Relaxed structures from a DFT study of a Si dangling bond (backed by two C and one N) near the interface of nitrided SiO2 on 4H-SiC(11-20)

They can include metastable forms and reference structures, such as a clean host or a free molecule. Learned potentials proposed many of the starting structures, and made any amorphous part.

A reaction's end (C68H6N12O60Si107), relaxed in HSE06:
253
Lattice="10.6618 0 0 0 10.0772 0 0.2082 1.0451 27.3764" pbc="T T T"
Si 2.636 0.169 0.613
C 2.726 2.129 0.578
Si 8.017 0.402 0.742
Si 0.953 2.881 0.653
Si 9.956 5.386 0.694
Si 6.203 7.814 0.726
C 6.306 9.687 0.717
Si 6.266 2.85 0.799
Si 4.595 5.281 0.795
Si 0.942 7.842 0.785
N 7.851 2.148 0.928
N 0.878 4.641 0.867
N 6.215 4.601 0.915
N 4.634 7.032 0.925
N 10.02 7.134 0.916
N 1.01 9.603 0.869
C 0.043 2.125 2.143
C 8.938 4.665 2.133
C 3.624 9.655 2.137
Si 0.08 0.236 2.183
Si 5.38 0.26 2.212
Si 3.585 2.741 2.212
Si 8.914 2.774 2.188
C 3.585 4.638 2.232
Si 1.822 5.27 2.213
Si 7.169 5.281 2.21
C 1.883 7.151 2.228
C 7.213 7.168 2.162
Si 3.654 7.749 2.219
Si 8.988 7.796 2.192
C 8.968 9.698 2.167
C 5.348 2.142 2.258
Si 2.724 0.215 3.716
Si 8.074 0.246 3.74
C 2.696 2.114 3.733
Si 0.921 2.749 3.728
Si 9.827 5.28 3.731
Si 6.305 7.795 3.738
C 0.944 9.684 3.748
C 6.292 9.687 3.736
C 8.067 2.148 3.758
Si 6.276 2.764 3.769
C 0.939 4.642 3.755
C 6.29 4.657 3.767
Si 4.5 5.271 3.768
C 4.526 7.172 3.773
C 9.838 7.181 3.757
Si 0.964 7.791 3.759
Si 0.065 0.237 5.286
Si 5.399 0.236 5.276
C 0.053 2.13 5.277
C 5.385 2.131 5.291
Si 3.604 2.747 5.276
Si 8.944 2.759 5.293
C 3.609 4.637 5.293
C 8.944 4.648 5.276
Si 1.833 5.27 5.287
Si 7.171 5.281 5.294
C 1.85 7.167 5.289
C 7.184 7.174 5.278
Si 3.627 7.794 5.293
Si 8.957 7.797 5.288
C 3.62 9.682 5.267
C 8.951 9.686 5.28
C 2.721 2.129 6.818
C 8.052 2.134 6.828
Si 0.946 2.754 6.813
Si 6.276 2.758 6.821
C 0.948 4.642 6.821
C 6.28 4.647 6.827
Si 4.503 5.274 6.824
Si 9.837 5.277 6.815
C 4.513 7.17 6.827
C 9.845 7.171 6.819
Si 0.958 7.793 6.818
Si 6.288 7.796 6.811
C 0.954 9.682 6.825
C 6.284 9.684 6.813
Si 2.728 10.314 6.812
Si 8.061 10.317 6.818
C 5.386 2.134 8.348
C 10.719 2.129 8.349
C 1.849 7.169 8.346
C 7.181 7.172 8.34
Si 8.956 7.794 8.35
Si 5.394 10.317 8.346
Si 3.611 2.755 8.357
Si 8.944 2.755 8.363
C 3.613 4.644 8.356
C 8.946 4.643 8.354
Si 1.838 5.275 8.352
Si 7.173 5.279 8.356
Si 3.623 7.795 8.359
C 3.618 9.685 8.353
C 8.952 9.684 8.354
Si 0.066 10.313 8.365
C 2.719 2.131 9.901
C 8.049 2.132 9.903
Si 0.939 2.749 9.886
Si 6.275 2.76 9.876
C 0.946 4.639 9.885
C 6.281 4.649 9.892
Si 4.508 5.278 9.886
Si 9.832 5.271 9.891
C 4.521 7.174 9.893
C 9.85 7.167 9.878
Si 0.966 7.791 9.878
Si 6.296 7.797 9.873
C 0.957 9.68 9.913
C 6.288 9.685 9.875
Si 2.732 10.312 9.899
Si 8.064 10.315 9.891
C 5.394 2.146 11.401
C 10.707 2.124 11.414
Si 3.604 2.759 11.439
C 8.929 4.636 11.436
C 3.628 4.652 11.42
Si 1.842 5.264 11.412
Si 7.157 5.283 11.431
C 1.864 7.17 11.395
C 7.188 7.179 11.397
Si 3.644 7.794 11.435
Si 8.975 7.796 11.41
C 3.625 9.691 11.442
C 8.948 9.688 11.431
Si 5.41 10.322 11.406
Si 8.926 2.742 11.453
Si 10.726 10.304 11.463
Si 9.849 5.279 12.943
C 9.905 7.166 12.933
Si 1.009 7.782 12.946
C 2.67 2.136 13.006
C 8.03 2.124 13.043
Si 0.906 2.716 12.966
Si 6.257 2.768 12.955
C 0.935 4.619 12.951
C 6.273 4.659 13.017
Si 4.487 5.284 12.981
C 4.567 7.167 13
Si 6.333 7.798 12.952
C 6.306 9.691 12.951
Si 2.716 10.328 12.983
Si 8.085 10.298 13.001
C 0.963 9.669 13.06
N 5.19 2.124 14.186
N 2.023 7.096 14.206
N 7.352 7.152 14.233
N 10.616 2 14.271
N 3.488 4.617 14.284
N 9.03 9.582 14.329
Si 3.628 2.868 14.437
Si 1.884 5.366 14.381
Si 8.958 7.822 14.404
Si 5.342 10.451 14.359
Si 9.047 2.758 14.518
C 9.002 4.665 14.539
Si 7.251 5.404 14.458
Si 3.594 7.808 14.46
C 3.652 9.674 14.464
Si 10.618 10.333 14.545
H 3.14 10.03 15.366
O 6.307 10.197 15.622
O 0.923 5.159 15.699
O 9.659 7.119 15.714
H 8.633 2.199 15.812
H 6.388 2.662 15.799
O 6.462 5.115 15.831
Si 9.99 5.513 15.896
O 4.16 7.291 15.891
O 3.159 2.519 15.977
O 0.442 9.93 16.077
H 6.939 2.803 16.267
O 4.146 4.676 17.087
Si 5.715 5.075 17.24
Si 6.324 9.999 17.198
Si 3.32 3.327 17.393
O 9.552 5.093 17.394
Si 4.56 7.576 17.427
O 5.051 9.1 17.585
O 7.699 9.304 17.61
Si 0.5 10.004 17.713
O 5.747 6.564 17.851
O 6.331 1.32 17.954
O 0.364 1.473 18.124
O 1.882 3.581 18.052
O 6.382 3.991 18.232
O 1.908 9.469 18.302
O 3.319 7.339 18.428
O 4.186 2.541 18.522
O 10.025 9.19 18.543
Si 5.787 2.582 18.761
Si 0.923 2.69 19.004
Si 9.864 5.058 18.976
Si 8.482 9.313 19.016
O 0.424 6.066 19.326
Si 2.701 8.514 19.345
O 10.303 3.571 19.424
O 7.88 8.063 19.837
O 8.601 5.53 19.88
O 8.232 10.63 19.938
O 3.937 9.269 20.055
O 1.774 2.203 20.284
O 6.283 2.408 20.274
O 1.76 7.924 20.522
Si 0.644 6.793 20.759
Si 8.419 6.88 20.776
Si 7.179 1.246 20.965
O 9.885 7.398 21.253
O 6.117 10.182 21.434
Si 4.543 9.78 21.457
Si 2.329 1.849 21.743
O 3.707 1.032 21.79
O 1.023 5.712 21.906
O 7.453 6.619 22.032
O 8.04 1.976 22.131
O 1.163 0.99 22.478
O 4.309 8.605 22.54
O 2.666 3.161 22.634
O 9.672 4.122 22.667
O 6.995 4.228 22.963
Si 8.315 3.284 23.053
Si 0.177 5.157 23.175
Si 6.835 5.807 23.301
O 5.303 6.325 23.561
Si 4.939 7.901 23.844
O 10.187 6.364 23.997
O 6.392 8.543 24.07
Si 1.018 10.856 24.074
Si 2.326 3.394 24.198
O 1.213 4.543 24.24
O 1.901 9.6 24.532
O 10.134 10.735 24.45
O 8.572 2.787 24.578
O 7.692 5.999 24.671
O 1.652 2.067 24.82
O 7.561 10.524 25.033
O 3.602 3.748 25.105
Si 9.099 6.666 25.129
O 4 8.241 25.131
O 8.886 8.263 25.061
Si 8.891 1.339 25.206
Si 7.431 8.937 25.211
Si 2.843 9.184 25.774
Si 4.047 3.993 26.635
O 9.537 6.133 26.593
O 6.908 8.404 26.635
O 3.388 10.496 26.625
O 9.165 1.328 26.791
O 5.597 3.473 26.848
H 0.423 3.618 26.792
O 1.888 8.378 26.801
O 4.12 5.618 26.864
H 5.977 11.078 27.203
